Relaxed structures from a DFT study of an O vacancy holding one H in amorphous In-Ga-Zn oxide (In:Ga:Zn = 1:2:1)

They can include metastable forms and reference structures, such as a clean host or a free molecule. Learned potentials proposed many of the starting structures, and made any amorphous part.

A periodic cell (Ga36HIn18O98Zn18, charge +1), relaxed in HSE06:
171
Lattice="12.8828 0 0 0 12.8828 0 0 0 12.8828" pbc="T T T"
O 11.415 0.16 0.059
O 3.404 2.28 0.484
Ga 1.065 9.249 0.511
In 1.889 6.113 0.747
O 3.755 5.096 0.815
Zn 4.843 1.075 1.014
O 12.667 5.465 0.995
O 9.577 6.219 1.036
In 8.408 10.37 1.14
Ga 4.803 7.53 1.233
O 6.771 11.604 1.23
Ga 2.347 11.95 1.231
In 11.368 7.236 1.314
O 10.51 10.294 1.32
Ga 5.153 10.804 1.308
O 9.115 2.061 1.432
Ga 9.533 3.978 1.404
O 2.351 10.147 1.449
Zn 12.385 1.024 1.543
O 6.433 6.593 1.455
Ga 6.265 4.707 1.642
O 4.098 12.261 1.705
O 12.852 8.56 1.753
O 3.101 7.448 1.854
O 1.256 0.211 2.12
O 6.147 1.763 2.301
O 7.945 4.434 2.264
Zn 8.248 6.918 2.287
O 5.103 9.196 2.26
Zn 3.305 4.165 2.521
Ga 7.911 1.509 2.715
O 0.114 2.647 2.692
Ga 12.633 4.482 2.704
O 10.741 3.959 2.797
O 1.649 5.124 2.784
O 7.863 8.977 2.767
Ga 11.655 9.721 2.837
Zn 3.062 9.066 2.905
Ga 1.642 1.729 3.204
O 5.193 4.516 3.189
O 10.813 8.062 3.189
O 11.327 0.334 3.409
O 3.251 2.479 3.426
Zn 5.089 2.224 3.837
O 0.204 10.347 3.826
O 8.213 12.869 3.789
Ga 6.277 8.935 3.857
In 10.742 2.263 4.03
O 10.365 10.573 3.983
O 8.713 6.498 4.097
O 8.538 2.526 4.221
O 12.305 5.53 4.203
Zn 8.261 4.47 4.287
Zn 0.173 12.202 4.288
In 9.301 8.874 4.411
Ga 9.889 12.261 4.366
O 5.215 7.52 4.454
Ga 5.199 5.681 4.645
In 1.407 6.113 4.659
Zn 10.623 6.149 4.726
O 1.059 1.012 4.751
O 3.011 9.48 4.765
O 5.769 10.499 4.801
In 0.898 8.871 5.226
O 6.712 5.119 5.548
O 7.488 8.727 5.481
O 5.776 1.954 5.606
O 3.585 5.739 5.576
Ga 4.078 10.794 5.553
O 10.039 0.675 5.746
In 7.847 1.018 5.741
O 1.377 4.281 5.85
O 3.779 12.552 5.787
O 11.321 2.918 5.906
O 9.403 4.967 6.027
O 10.082 7.708 6.033
O 8.866 11.199 6.088
Ga 2.061 0.457 6.159
In 8.09 6.686 6.184
In 3.933 7.855 6.244
Ga 7.101 10.617 6.156
O 1.09 11.779 6.18
Ga 12.854 3.573 6.689
O 6.479 12.462 6.731
Zn 6.475 3.529 6.757
O 12.395 9.313 6.769
Ga 4.863 0.847 6.851
In 3.069 3.854 6.913
Ga 11.328 1.158 7.077
O 3.09 1.708 7.071
O 2.092 8.236 7.19
O 4.19 9.87 7.161
O 7.99 2.472 7.276
Ga 10.044 3.879 7.325
O 0.257 1.791 7.38
Ga 10.88 8.511 7.434
O 5.331 7.225 7.644
O 4.904 3.995 7.68
H 1.646 7.524 7.66
Ga 9.671 11.43 7.736
O 11.342 12.263 7.702
O 11.858 4.719 7.771
In 0.106 11 7.779
O 6.969 10.054 7.925
O 10.435 2.254 8.278
O 7.989 7.132 8.252
Ga 6.56 8.357 8.389
O 10.147 9.822 8.514
O 5.361 0.923 8.717
Zn 5.118 5.556 8.704
O 1.959 3.921 8.755
Ga 3.328 10.189 8.752
In 6.346 11.88 8.85
O 11.108 7.416 8.907
O 1.799 11.203 8.943
O 8.617 12.488 8.91
O 9.316 4.432 9.022
Ga 12.099 5.908 9.143
In 8.592 1.74 9.173
In 1.183 1.946 9.237
Ga 8.234 5.805 9.518
O 0.954 6.532 9.53
O 4.503 11.245 9.655
O 6.595 5.094 9.898
O 3.764 6.084 10.034
O 3.003 8.811 10.046
Zn 10.672 3.435 10.119
Ga 2.18 5.158 10.071
O 5.942 8.49 10.131
O 0.117 9.454 10.078
O 0.061 0.21 10.203
Ga 4.555 1.511 10.274
O 2.732 1.331 10.404
O 12.557 2.862 10.386
Ga 1.307 8.123 10.435
In 10.997 8.873 10.45
O 7.385 2.168 10.733
O 11.465 5.256 10.735
Ga 4.334 7.688 10.699
O 7.057 11.261 10.737
Zn 8.998 11.667 10.706
O 4.625 3.302 10.799
In 0.942 11.388 10.855
O 10.174 1.643 10.959
Ga 6.468 3.675 11.033
O 8.526 6.358 11.248
O 10.555 10.71 11.187
Ga 11.977 1.235 11.369
Zn 4.065 11.8 11.442
Ga 6.344 9.739 11.478
O 5.19 0.538 11.836
O 1.748 4.764 11.823
Ga 10.137 5.934 12.022
O 11.051 7.599 12.103
In 12.638 4.07 12.187
Zn 2.055 1.436 12.261
O 5.122 7.479 12.321
O 1.526 7.842 12.273
O 2.327 12.255 12.26
Zn 6.873 12.597 12.32
Zn 7.158 7.143 12.391
O 4.861 10.307 12.423
Ga 4.106 3.747 12.537
O 10.381 4.107 12.64
O 7.652 9.043 12.565
O 0.129 10.655 12.64
O 8.759 12.262 12.584
Zn 9.506 1.147 12.712
O 0.239 2.058 12.747
Ga 11.232 11.221 12.806
O 6.034 3.964 12.857

A periodic cell (Ga36HIn18O98Zn18, charge +1), relaxed in r2SCAN:
171
Lattice="12.8828 0 0 0 12.8828 0 0 0 12.8828" pbc="T T T"
O 3.643 5.71 0.261
O 3.35 2.72 0.617
Ga 1.028 9.324 0.703
O 9.32 6.872 0.828
O 12.86 5.248 0.886
Ga 4.602 7.254 0.868
Zn 4.841 1.402 0.95
In 1.74 6.4 1.008
In 10.834 8.288 1.11
O 10.273 10.301 1.145
In 8.215 10.599 1.134
O 6.395 6.724 1.161
O 8.819 2.115 1.333
Ga 6.258 4.827 1.419
Ga 2.305 12.111 1.4
Zn 12.236 1.042 1.504
Ga 9.449 3.903 1.453
O 6.829 12.078 1.497
Ga 5.22 11.211 1.577
O 0.085 8.059 1.698
O 2.158 10.322 1.738
O 4.025 12.604 1.821
O 1.159 0.48 2.032
O 3.188 7.589 1.991
O 7.897 4.608 2.142
Zn 8.129 7.126 2.349
O 5.182 9.596 2.419
O 5.933 1.735 2.526
Zn 3.197 3.795 2.459
Ga 7.742 1.429 2.697
Ga 12.643 4.65 2.667
O 4.943 4.734 2.729
O 1.741 5.116 2.84
O 8.02 9.218 2.813
O 10.949 0.8 2.939
O 10.661 4.278 2.86
Zn 3.289 9.23 2.932
O 12.83 2.844 3.166
O 10.694 8.17 3.203
Ga 1.309 1.618 3.517
Ga 12.49 8.02 3.516
O 2.976 2.351 3.74
Ga 6.393 9.091 3.814
O 8.24 12.836 3.814
Zn 4.595 1.215 3.909
O 12.368 6.141 3.97
O 8.567 6.474 4.037
In 10.762 2.526 4.074
Ga 10.069 12.555 4.108
O 8.469 2.55 4.154
Zn 8.153 4.481 4.168
O 0.459 9.435 4.229
O 10.953 10.99 4.215
Ga 5.21 5.623 4.305
O 5.51 7.478 4.329
In 9.554 9.371 4.528
Zn 10.452 6.168 4.609
Zn 12.817 11.334 4.656
O 3.518 12.551 4.708
O 0.66 0.456 4.812
In 1.703 6.04 4.788
O 3.38 9.424 4.847
O 5.926 10.638 4.842
O 6.597 4.961 5.328
O 7.624 8.829 5.417
Ga 4.208 10.994 5.391
O 3.747 5.674 5.461
O 10.158 0.827 5.636
In 7.824 1.01 5.684
O 5.609 1.666 5.653
O 1.377 4.123 5.73
Ga 2.091 0.013 5.909
O 10.226 7.824 5.887
O 11.222 3.268 5.993
O 9.276 5.066 5.978
In 7.899 6.765 6.044
In 1.495 8.918 5.962
In 4.256 7.743 6.078
O 9.004 11.048 6.087
Ga 7.197 10.641 6.2
O 1.215 11.246 6.265
Zn 6.313 3.401 6.488
In 3.091 3.482 6.707
Ga 12.864 3.578 6.743
O 6.714 12.465 6.832
Ga 4.817 0.573 7.019
O 2.981 1.307 6.966
Ga 11.335 1.099 7.081
Ga 9.619 3.686 7.136
O 7.991 2.581 7.189
O 12.668 9.009 7.203
O 4.15 11.594 7.159
H 0.287 5.803 7.296
O 0.155 1.841 7.401
O 5.737 7.077 7.373
Ga 10.938 8.376 7.43
O 3.114 8.942 7.402
O 4.849 3.836 7.604
O 12.461 5.24 7.65
O 11.41 12.2 7.62
Ga 9.73 11.398 7.74
O 6.743 9.981 7.864
In 0.069 10.875 8.072
O 10.347 2.174 8.225
O 8.236 7.221 8.167
Ga 6.727 8.269 8.426
O 1.963 3.808 8.537
Zn 5.252 5.455 8.509
O 10.255 9.787 8.464
Ga 3.306 10.355 8.639
O 5.361 0.875 8.817
O 9.607 4.56 8.834
In 6.245 11.768 8.892
O 8.66 12.403 8.917
O 11.022 7.358 8.984
O 1.805 11.385 9.069
In 8.564 1.626 9.204
In 1.212 1.829 9.226
Ga 12.168 6.027 9.347
Ga 8.443 5.857 9.408
O 6.782 5.074 9.678
O 1.028 6.529 9.74
Ga 2.318 5.085 9.818
O 3.872 6.094 9.776
O 4.482 11.082 9.851
Zn 10.694 3.441 10.009
O 5.976 8.382 10.072
O 2.94 8.903 10.063
O 0.114 9.538 10.102
O 12.876 0.181 10.217
Ga 4.549 1.609 10.302
O 12.559 2.836 10.307
In 10.967 8.943 10.387
O 2.723 1.354 10.523
Ga 4.273 7.727 10.521
Ga 1.331 8.202 10.541
O 4.595 3.431 10.628
O 7.328 2.211 10.688
O 6.976 11.133 10.724
Zn 8.858 11.52 10.719
O 11.532 5.201 10.819
O 10.119 1.766 10.947
Ga 6.439 3.767 10.925
In 0.943 11.423 11.005
O 8.743 6.445 11.113
O 10.559 10.804 11.091
Ga 11.911 1.259 11.345
O 2.03 4.355 11.488
Zn 3.954 11.938 11.487
Ga 6.067 9.651 11.585
O 5.099 0.737 11.914
O 11.225 7.682 12.025
In 12.861 4.054 12.084
Ga 10.26 6.015 12.117
O 4.807 8.199 12.213
Ga 3.833 4.087 12.27
Zn 6.678 12.534 12.289
Zn 2.059 1.571 12.412
O 1.547 8.013 12.375
O 2.265 12.355 12.406
Zn 7.707 7.314 12.523
O 8.61 12.318 12.494
Zn 9.33 1.206 12.635
O 7.581 9.209 12.574
O 5.098 10.877 12.635
O 5.871 4.091 12.692
O 0.17 2.067 12.773
O 10.286 4.281 12.784
O 0.007 10.628 12.76
Ga 11.123 11.292 12.766
O 11.282 0.212 12.858

A periodic cell (Ga36HIn18O98Zn18, charge +1), relaxed in HSE06:
171
Lattice="12.8828 0 0 0 12.8828 0 0 0 12.8828" pbc="T T T"
O 3.625 5.682 0.279
O 3.349 2.707 0.613
Ga 1.009 9.325 0.699
O 9.315 6.891 0.824
Ga 4.599 7.223 0.847
O 0.01 5.233 0.9
Zn 4.831 1.385 0.951
In 1.742 6.406 1.024
In 10.827 8.296 1.103
O 10.255 10.296 1.129
In 8.207 10.576 1.119
O 6.391 6.716 1.162
O 8.83 2.122 1.343
Ga 6.267 4.827 1.415
Ga 2.293 12.101 1.377
Zn 12.228 1.02 1.507
Ga 9.459 3.906 1.454
Ga 5.207 11.193 1.549
O 6.818 12.034 1.459
O 0.069 8.062 1.692
O 2.13 10.322 1.74
O 4.013 12.583 1.781
O 1.161 0.483 2.009
O 3.199 7.59 1.971
O 7.902 4.602 2.137
Zn 8.147 7.135 2.36
O 5.178 9.62 2.445
O 5.947 1.714 2.519
Zn 3.207 3.813 2.469
Ga 7.756 1.47 2.72
O 4.962 4.741 2.734
Ga 12.649 4.653 2.679
O 8.02 9.222 2.812
O 10.674 4.258 2.852
O 1.744 5.135 2.863
Zn 3.29 9.23 2.918
O 10.957 0.815 2.962
O 12.847 2.86 3.202
O 10.69 8.196 3.187
Ga 1.317 1.617 3.496
Ga 12.476 8.014 3.508
O 2.983 2.34 3.709
Ga 6.408 9.11 3.814
O 8.246 12.867 3.825
Zn 4.609 1.225 3.917
O 12.359 6.145 3.968
O 8.589 6.475 4.046
In 10.773 2.537 4.082
Ga 10.07 12.571 4.124
O 8.483 2.566 4.171
Zn 8.162 4.496 4.168
O 0.45 9.414 4.238
O 10.945 11.005 4.218
Ga 5.219 5.654 4.297
O 5.562 7.498 4.34
In 9.572 9.377 4.53
Zn 12.828 11.316 4.639
Zn 10.463 6.179 4.663
O 3.549 12.534 4.694
O 0.69 0.448 4.786
In 1.705 6.038 4.808
O 3.382 9.414 4.841
O 5.938 10.616 4.878
O 6.598 4.977 5.32
O 3.752 5.763 5.425
O 7.669 8.836 5.423
Ga 4.214 10.977 5.39
O 10.165 0.837 5.651
In 7.833 1.009 5.697
O 5.632 1.652 5.654
O 1.398 4.134 5.777
Ga 2.114 -0.001 5.871
O 10.28 7.853 5.88
O 11.215 3.284 5.995
O 9.273 5.084 6.003
In 7.888 6.771 6.033
In 1.492 8.865 5.952
In 4.274 7.771 6.062
O 9.018 11.065 6.098
Ga 7.222 10.643 6.214
O 1.233 11.248 6.242
Zn 6.307 3.4 6.464
Ga 12.854 3.582 6.741
In 3.06 3.427 6.772
O 6.726 12.467 6.846
O 3.001 1.289 6.928
Ga 4.832 0.556 7.01
Ga 11.329 1.106 7.101
Ga 9.607 3.691 7.146
O 4.158 11.59 7.148
O 7.99 2.581 7.184
O 12.694 9.028 7.213
H 0.294 5.794 7.312
O 0.146 1.857 7.42
O 5.73 7.103 7.367
Ga 10.967 8.393 7.433
O 3.113 8.951 7.381
O 4.833 3.871 7.551
O 11.424 12.208 7.631
O 12.479 5.231 7.674
Ga 9.744 11.403 7.75
O 6.774 9.989 7.874
In 0.096 10.899 8.024
O 10.337 2.182 8.23
O 8.222 7.204 8.156
Ga 6.735 8.275 8.417
Zn 5.243 5.469 8.491
O 10.267 9.79 8.461
O 1.964 3.786 8.578
Ga 3.288 10.344 8.634
O 5.336 0.859 8.817
O 9.584 4.553 8.847
In 6.217 11.756 8.888
O 8.683 12.415 8.919
O 11.049 7.373 8.98
O 1.787 11.37 9.074
In 8.567 1.624 9.203
In 1.168 1.845 9.266
Ga 8.42 5.851 9.408
Ga 12.174 6.033 9.358
O 6.761 5.076 9.676
Ga 2.315 5.083 9.837
O 3.866 6.083 9.772
O 1.03 6.524 9.76
O 4.462 11.076 9.833
Zn 10.668 3.458 10.042
O 2.941 8.879 10.048
O 5.968 8.393 10.052
O 0.126 9.53 10.124
O 12.865 0.197 10.242
Ga 4.529 1.592 10.303
O 12.535 2.849 10.33
In 10.991 8.95 10.38
O 2.702 1.357 10.519
Ga 4.279 7.717 10.5
O 4.588 3.409 10.638
Ga 1.338 8.198 10.555
O 7.328 2.228 10.658
O 6.957 11.136 10.713
Zn 8.847 11.521 10.709
O 11.535 5.213 10.828
Ga 6.424 3.765 10.916
O 10.109 1.775 10.963
In 0.908 11.422 10.998
O 8.727 6.431 11.112
O 10.543 10.787 11.09
Ga 11.892 1.27 11.364
O 2.022 4.346 11.496
Zn 3.946 11.921 11.483
Ga 6.064 9.639 11.57
O 5.092 0.716 11.902
O 11.199 7.694 12.021
In 12.857 4.062 12.095
Ga 10.247 6.03 12.111
O 4.828 8.149 12.191
Ga 3.827 4.069 12.276
Zn 6.67 12.506 12.28
Zn 2.043 1.565 12.414
O 1.546 8.013 12.387
O 2.244 12.332 12.385
Zn 7.697 7.311 12.525
O 8.608 12.309 12.485
Zn 9.32 1.189 12.648
O 7.571 9.207 12.559
O 5.065 10.829 12.618
O 5.87 4.102 12.684
O 0.151 2.076 12.776
O 10.29 4.307 12.791
O 12.872 10.627 12.756
Ga 11.104 11.288 12.756
O 11.274 0.204 12.864
